Relaxed structures: Fm-3m Au(100) on P42/mnm FeF2(001)

5 cells of Au(100) on 2 of FeF2(001), with [031] along [110]; the film is strained by +0.5% and +0.5% in the plane and −0.8% along its normal. The learned potential PET-MAD placed the film on the substrate, for up to three pairs of terminations. DFT then relaxed up to 6 Å on each side of the interface, with the rest of the substrate held and the rest of the film rigid, and the same atoms of each slab alone.

The interface (Au30F56Fe28), relaxed in r2SCAN+rVV10:
114
Lattice="4.6183 4.6183 0 -4.6183 4.6183 0 0 0 48" pbc="T T F"
F -3.61 3.615 7.169
F 1.008 3.615 7.169
F -1.007 5.621 7.168
F 3.611 5.621 7.168
Fe -2.307 2.31 7.385
Fe -2.307 6.928 7.385
Fe 0 0.001 8.662
Fe 0 4.619 8.662
F 1.37 1.374 8.861
F -1.369 3.243 8.862
F 1.37 5.992 8.861
F -1.369 7.861 8.862
F -0.905 0.908 10.349
F -3.709 3.716 10.348
F 0.909 3.716 10.348
F -0.905 5.527 10.349
Fe -2.31 2.31 10.425
Fe 2.308 2.31 10.425
Fe 0 0 11.946
F 1.391 1.391 11.946
F -1.391 3.227 11.946
F 3.227 3.227 11.946
Fe 0 4.618 11.946
F 1.391 6.01 11.946
F -0.918 0.918 13.612
Fe -2.309 2.309 13.612
Fe 2.309 2.309 13.612
F -3.7 3.7 13.612
F 0.918 3.7 13.612
F -0.918 5.536 13.612
Fe 0 0 15.277
F 1.391 1.391 15.277
F -1.391 3.227 15.277
F 3.227 3.227 15.277
Fe 0 4.618 15.277
F 1.391 6.01 15.277
F -0.918 0.918 16.942
Fe -2.309 2.309 16.942
Fe 2.309 2.309 16.942
F -3.7 3.7 16.942
F 0.918 3.7 16.942
F -0.918 5.536 16.942
Fe 0 0 18.608
F 1.391 1.391 18.608
F -1.391 3.227 18.608
F 3.227 3.227 18.608
Fe 0 4.618 18.608
F 1.391 6.01 18.608
F -0.918 0.918 20.273
Fe -2.309 2.309 20.273
Fe 2.309 2.309 20.273
F -3.7 3.7 20.273
F 0.918 3.7 20.273
F -0.918 5.536 20.273
Fe 0 0 21.938
F 1.391 1.391 21.938
F -1.391 3.227 21.938
F 3.227 3.227 21.938
Fe 0 4.618 21.938
F 1.391 6.01 21.938
F -0.918 0.918 23.603
Fe -2.309 2.309 23.603
Fe 2.309 2.309 23.603
F -3.7 3.7 23.603
F 0.918 3.7 23.603
F -0.918 5.536 23.603
F -1.41 3.248 25.238
F 3.221 3.234 25.236
F -3.209 5.99 25.235
F 1.405 5.998 25.239
Fe -4.616 4.616 25.251
Fe -0.004 4.625 25.252
F -0.888 0.968 26.812
F 0.912 3.668 26.802
F -0.903 5.551 26.844
F 0.89 8.268 26.828
Fe -2.304 2.313 26.905
Fe -2.298 6.916 26.889
F -1.274 3.228 28.335
F 3.168 3.416 28.266
F -3.201 5.846 28.268
F 1.318 5.968 28.321
Fe 0.065 4.561 28.586
Fe 4.612 4.619 28.564
Au -2.307 2.338 30.84
Au -1.352 5.177 30.816
Au 0.414 1.398 30.873
Au 1.348 4.123 30.852
Au -0.405 7.891 30.877
Au -3.188 4.193 32.847
Au 2.316 2.335 32.85
Au -0.471 3.251 32.861
Au 3.206 5.097 32.851
Au 0.475 6.038 32.862
Au 0.473 1.402 34.873
Au -2.3 2.333 34.882
Au 1.388 4.177 34.877
Au -1.372 5.109 34.877
Au -0.453 7.885 34.876
Au 2.318 2.332 36.905
Au -0.453 3.256 36.905
Au -3.223 4.179 36.905
Au 3.242 5.103 36.905
Au 0.471 6.027 36.905
Au 0.466 1.399 38.953
Au -2.305 2.323 38.953
Au 1.39 4.17 38.953
Au -1.381 5.094 38.953
Au -0.458 7.865 38.953
Au 2.315 2.323 40.972
Au -0.456 3.247 40.972
Au -3.227 4.171 40.972
Au 3.239 5.094 40.972
Au 0.468 6.018 40.972

The strained slab of Fm-3m Au(100) alone (Au30), relaxed in r2SCAN+rVV10:
30
Lattice="4.6183 4.6183 0 -4.6183 4.6183 0 0 0 24" pbc="T T F"
Au 0.476 1.407 6.964
Au -2.294 2.33 6.964
Au 1.4 4.178 6.964
Au -1.37 5.102 6.964
Au -0.447 7.873 6.964
Au 2.322 2.331 8.958
Au -0.449 3.255 8.959
Au -3.22 4.179 8.958
Au 3.245 5.102 8.959
Au 0.475 6.026 8.959
Au 0.472 1.409 10.99
Au -2.299 2.333 10.99
Au 1.396 4.18 10.99
Au -1.375 5.105 10.99
Au -0.451 7.875 10.99
Au 2.317 2.333 13.019
Au -0.454 3.257 13.019
Au -3.225 4.18 13.019
Au 3.241 5.104 13.019
Au 0.47 6.028 13.019
Au 0.464 1.4 15.067
Au -2.307 2.324 15.067
Au 1.388 4.171 15.067
Au -1.383 5.095 15.067
Au -0.459 7.866 15.067
Au 2.313 2.324 17.086
Au -0.458 3.248 17.086
Au -3.228 4.171 17.086
Au 3.237 5.095 17.086
Au 0.466 6.019 17.086
